Relaxed structures from a DFT study of these cases:
- rutile TiO2 with 5 Zr for Ti in 8 formula units; one quasi-random cell, stress-free
- anatase TiO2 with 5 Zr for Ti in 8 formula units; one quasi-random cell, stress-free
- brookite TiO2 with 5 Zr for Ti in 8 formula units; one quasi-random cell, stress-free
- baddeleyite-type TiO2 with 5 Zr for Ti in 8 formula units; one quasi-random cell, stress-free

They can include metastable forms, forms that only their symmetry keeps from distorting, and reference structures, such as a clean host or a free molecule. Many lattices were held, and may come from another functional. Learned potentials proposed many of the starting structures, and made any amorphous part.

A crystal, started in the rutile structure (Ti3Zr5O16), relaxed in PBEsol with the lattice free:
{"group": "Imm2", "cell": {"a": 6.716, "b": 12.517, "c": 6.786}, "sites": [["O", "4c", 0.1862, 0, 0.5009], ["O", "4c", 0.2029, 0.5, 0.5049], ["O", "4d", 0, 0.116, 0.81], ["O", "4d", 0, 0.1186, 0.2035], ["O", "4d", 0, 0.3728, 0.2009], ["O", "4d", 0, 0.3739, 0.8088], ["O", "8e", 0.19, 0.238, 0.5041], ["Ti", "2a", 0, 0, 0.979], ["Ti", "4d", 0, 0.1194, 0.4788], ["Zr", "2b", 0, 0.5, 0.0081], ["Zr", "4d", 0, 0.2464, 0.0007], ["Zr", "4d", 0, 0.3718, 0.505]]}

A crystal, started in the rutile structure (Ti3Zr5O16), relaxed in r2SCAN+rVV10 with the lattice free:
{"group": "Imm2", "cell": {"a": 6.718, "b": 12.569, "c": 6.776}, "sites": [["O", "4c", 0.1861, 0, 0.5009], ["O", "4c", 0.2036, 0.5, 0.5045], ["O", "4d", 0, 0.1159, 0.8091], ["O", "4d", 0, 0.1186, 0.2037], ["O", "4d", 0, 0.3729, 0.2007], ["O", "4d", 0, 0.3739, 0.8085], ["O", "8e", 0.1899, 0.238, 0.504], ["Ti", "2a", 0, 0, 0.9795], ["Ti", "4d", 0, 0.1193, 0.4805], ["Zr", "2b", 0, 0.5, 0.0077], ["Zr", "4d", 0, 0.2463, 0.0008], ["Zr", "4d", 0, 0.3718, 0.5048]]}

A crystal, started in the rutile structure (Ti3Zr5O16), relaxed in LDA with the lattice free:
{"group": "Imm2", "cell": {"a": 6.666, "b": 12.444, "c": 6.71}, "sites": [["O", "4c", 0.1864, 0, 0.5016], ["O", "4c", 0.2035, 0.5, 0.5041], ["O", "4d", 0, 0.1157, 0.8068], ["O", "4d", 0, 0.1174, 0.2029], ["O", "4d", 0, 0.3724, 0.2002], ["O", "4d", 0, 0.3736, 0.8084], ["O", "8e", 0.1901, 0.2378, 0.5038], ["Ti", "2a", 0, 0, 0.982], ["Ti", "4d", 0, 0.1193, 0.4834], ["Zr", "2b", 0, 0.5, 0.0071], ["Zr", "4d", 0, 0.2455, 0.0011], ["Zr", "4d", 0, 0.3717, 0.5045]]}

A crystal, started in the columbite structure (16 O, 3 Ti and 5 Zr atoms), loosely relaxed in PBEsol with the lattice free:
24
Lattice="0.0251 -0.4155 4.9822 5.0871 5.2031 -0.4409 -5.1057 5.2196 -0.4798" pbc="T T T"
O -1.671 7.013 -0.331
O 4.157 4.348 -0.001
O -0.871 4.492 -0.012
O -1.642 1.812 0.136
Ti -0.382 6.25 0.75
Ti 2.802 3.574 1.046
Zr -2.338 3.621 1.05
Zr -0.198 1.003 1.306
O 1.115 7.442 1.514
O 1.398 4.804 1.79
O -3.786 4.924 1.768
O -1.336 7.731 1.964
O 1.302 2.245 2.108
O 3.803 5.091 2.309
O -1.325 5.238 2.285
O -1.236 2.533 2.516
Zr 0.169 8.991 2.732
Ti -2.795 6.434 3.016
Zr 2.286 6.399 2.998
Zr 0.289 3.821 3.267
O 1.679 8.245 3.866
O -4.124 5.651 4.075
O 0.846 5.643 4.209
O 1.741 2.95 4.449

A crystal, started in the brookite structure (16 O, 3 Ti and 5 Zr atoms), relaxed in PBEsol with the lattice free:
24
Lattice="-0.0124 0.0331 5.3502 -0.0218 5.6413 0.0352 -9.6994 0.0368 0.0222" pbc="T T T"
O -7.473 2.084 0.179
O -7.151 4.903 0.187
Ti -3.575 2.398 0.802
Ti -1.349 5.086 0.783
O -9.675 0.798 0.998
O -4.878 3.713 1.006
O -4.651 1.006 1.745
O -0.264 3.724 1.775
Zr -8.546 2.365 1.91
Zr -6.089 5.231 1.929
O -2.606 2.312 2.52
O -2.212 5.003 2.506
O -7.485 0.767 2.849
O -7.138 3.574 2.838
Ti -1.298 3.412 3.438
Zr -3.468 0.61 3.478
O -0.023 2.028 3.654
O -4.978 4.86 3.661
O -4.624 2.003 4.535
O -0.296 4.738 4.455
Zr -8.543 0.53 4.596
Zr -6.095 3.363 4.596
O -2.309 3.495 5.179
O -2.561 0.688 5.341

A crystal, started in the brookite structure (16 O, 3 Ti and 5 Zr atoms), loosely relaxed in r2SCAN+rVV10 with the lattice free:
24
Lattice="-0.0119 0.0347 5.3528 -0.0197 5.645 0.0369 -9.7185 0.0333 0.0214" pbc="T T T"
O -7.473 2.063 0.183
O -7.177 4.884 0.193
Ti -3.577 2.4 0.807
Ti -1.348 5.094 0.79
O -9.695 0.797 0.998
O -4.881 3.718 1.003
O -4.661 1.016 1.749
O -0.264 3.733 1.775
Zr -8.561 2.373 1.905
Zr -6.098 5.241 1.923
O -2.603 2.308 2.52
O -2.22 4.999 2.506
O -7.16 3.588 2.842
O -7.49 0.779 2.854
Ti -1.303 3.411 3.444
Zr -3.475 0.603 3.486
O -0.024 2.031 3.656
O -4.988 4.858 3.662
O -4.63 1.998 4.539
O -0.298 4.739 4.457
Zr -8.56 0.519 4.592
Zr -6.105 3.354 4.594
O -2.319 3.509 5.18
O -2.559 0.7 5.347

A crystal, started in the brookite structure (16 O, 3 Ti and 5 Zr atoms), loosely relaxed in LDA with the lattice free:
24
Lattice="-0.0145 0.0355 5.3008 -0.0191 5.5905 0.0378 -9.6525 0.032 0.026" pbc="T T T"
O -7.416 2.034 0.188
O -7.134 4.829 0.195
Ti -3.553 2.37 0.8
Ti -1.337 5.038 0.778
O -9.626 0.788 0.994
O -4.855 3.68 0.999
O -4.621 1.001 1.73
O -0.269 3.697 1.755
Zr -8.504 2.348 1.891
Zr -6.059 5.189 1.907
O -2.589 2.286 2.499
O -2.204 4.948 2.484
O -7.437 0.776 2.829
O -7.114 3.559 2.816
Ti -1.3 3.38 3.412
Zr -3.449 0.595 3.456
O -0.019 2.014 3.622
O -4.958 4.814 3.634
O -0.303 4.699 4.412
O -4.595 1.983 4.494
Zr -8.503 0.517 4.552
Zr -6.068 3.321 4.555
O -2.304 3.482 5.129
O -2.547 0.706 5.306

A crystal, started in the baddeleyite structure (16 O, 3 Ti and 5 Zr atoms), relaxed in PBEsol with the lattice free:
24
Lattice="-0.8779 -0.0419 5.1562 5.0219 5.0801 -0.0492 -5.0271 5.0858 -0.0311" pbc="T T T"
O 2.788 6.343 0.038
O -2.294 6.363 0.245
O -0.442 4.147 0.748
O -0.451 9.228 0.713
Zr 1.237 5.233 1.017
Ti -3.778 5.38 1.119
Ti -1.55 7.888 1.409
Zr -1.644 2.735 1.474
O -0.028 6.738 1.674
O 0.036 1.504 1.848
O 1.909 3.76 2.336
O -3.188 3.892 2.398
O 2.306 6.28 2.621
O -2.806 6.335 2.754
O -0.886 8.461 3.194
O -0.85 3.295 3.364
Zr 0.758 7.362 3.582
Ti 0.709 2.184 3.682
Zr 2.927 4.764 3.997
Zr -2.133 4.835 4.057
O -0.398 5.874 4.281
O -0.337 0.852 4.454
O 1.415 3.615 4.918
O -3.677 3.738 5.038

A crystal, started in the baddeleyite structure (16 O, 3 Ti and 5 Zr atoms), loosely relaxed in r2SCAN+rVV10 with the lattice free:
24
Lattice="-0.8348 -0.0703 5.26 5.0233 4.9961 -0.0367 -5.0838 5.0555 -0.1118" pbc="T T T"
O 2.756 6.226 0.029
O -2.298 6.226 0.404
O -0.398 3.975 0.602
O -0.479 9.025 0.574
Zr 1.225 5.114 1.005
Ti -3.814 5.322 1.104
Zr -1.666 2.707 1.441
Ti -1.514 7.753 1.413
O -0.064 6.531 1.793
O 0.002 1.425 1.902
O 2.012 3.683 2.287
O -3.202 3.863 2.371
O 2.309 6.188 2.68
O -2.909 6.301 2.895
O -0.826 8.428 3.135
O -0.832 3.374 3.27
Zr 0.75 7.243 3.637
Ti 0.634 2.198 3.685
Zr 2.976 4.669 4.052
Zr -2.15 4.807 4.104
O -0.473 5.904 4.461
O -0.307 0.907 4.595
O 1.415 3.539 4.877
O -3.666 3.692 5.079

A crystal, started in the baddeleyite structure (16 O, 3 Ti and 5 Zr atoms), loosely relaxed in LDA with the lattice free:
24
Lattice="-0.8566 -0.007 5.0652 4.9572 5.0641 -0.0045 -4.965 5.0724 -0.0065" pbc="T T T"
O 2.766 6.344 0.08
O -2.254 6.374 0.176
O -0.496 4.233 0.827
O -0.473 9.273 0.84
Zr 1.222 5.222 1.053
Ti -3.75 5.358 1.087
Zr -1.621 2.732 1.471
Ti -1.577 7.836 1.451
O -0.001 6.798 1.624
O 0.083 1.574 1.782
O 1.809 3.744 2.407
O -3.16 3.899 2.39
O -2.696 6.338 2.642
O 2.291 6.263 2.612
O -0.942 8.367 3.26
O -0.852 3.25 3.391
Ti 0.761 2.233 3.616
Zr 0.764 7.379 3.57
Zr 2.906 4.781 3.996
Zr -2.091 4.86 3.995
O -0.318 5.799 4.18
O -0.286 0.822 4.322
O 1.399 3.635 4.944
O -3.639 3.762 4.979
